Relaxed surfaces of VNi5 (P2/m)

Miller indices refer to the conventional cell with roughly a = 4.3 Å, b = 2.5 Å, c = 6.1 Å, beta = 90.0°. A slab's termination, or an adsorbate's site, needn't be the most stable one. Unless it was free, the lattice is the bulk crystal's, which may come from another functional.

A (001) slab (10 Ni and 2 V atoms, net moment 4 μB), relaxed in r2SCAN:
12
Lattice="2.4712 0 0 0 4.3215 0 0 0 24.7459" pbc="T T F"
Ni 1.236 0.764 7.329
Ni 0 2.948 7.367
V 0 0.003 9.31
Ni 1.236 2.169 9.352
Ni 0 1.376 11.327
Ni 1.236 3.54 11.386
Ni 1.236 0.655 13.36
Ni 0 2.819 13.419
Ni 1.236 2.026 15.394
V 0 4.192 15.435
Ni 0 1.247 17.379
Ni 1.236 3.431 17.416

A (11-1) slab (30 Ni and 6 V atoms, net moment 9.9 μB), relaxed in r2SCAN:
36
Lattice="4.9782 0 0 -1.3364 6.4248 0 0 0 24.7468" pbc="T T F"
V -1.286 6.371 7.193
Ni 3.719 2.151 7.34
Ni 1.199 6.385 7.308
Ni 1.236 2.091 7.362
Ni 0.005 4.224 7.404
Ni 2.452 4.289 7.364
Ni 1.243 0.691 9.314
V 3.742 0.683 9.267
Ni 3.703 4.961 9.333
Ni -0.022 2.798 9.361
Ni 2.466 2.857 9.353
Ni 1.212 5.023 9.356
Ni 1.227 3.552 11.35
Ni 0.027 1.387 11.358
V 2.517 1.389 11.353
Ni 3.722 3.5 11.372
Ni -0.02 5.716 11.356
Ni 2.48 5.657 11.371
V 1.306 2.088 13.394
Ni 3.796 2.09 13.389
Ni 0.006 4.245 13.376
Ni 2.507 4.186 13.391
Ni 1.26 6.349 13.397
Ni -1.236 6.401 13.374
Ni 1.357 0.62 15.394
Ni 3.845 0.679 15.386
Ni 2.58 2.786 15.433
Ni 1.275 4.879 15.391
Ni 3.762 4.94 15.413
V 0.081 2.793 15.479
Ni 2.481 5.677 17.343
Ni 0.104 1.326 17.407
Ni 2.587 1.386 17.385
Ni 1.288 3.516 17.439
Ni 0.034 5.612 17.383
V 3.772 3.53 17.553
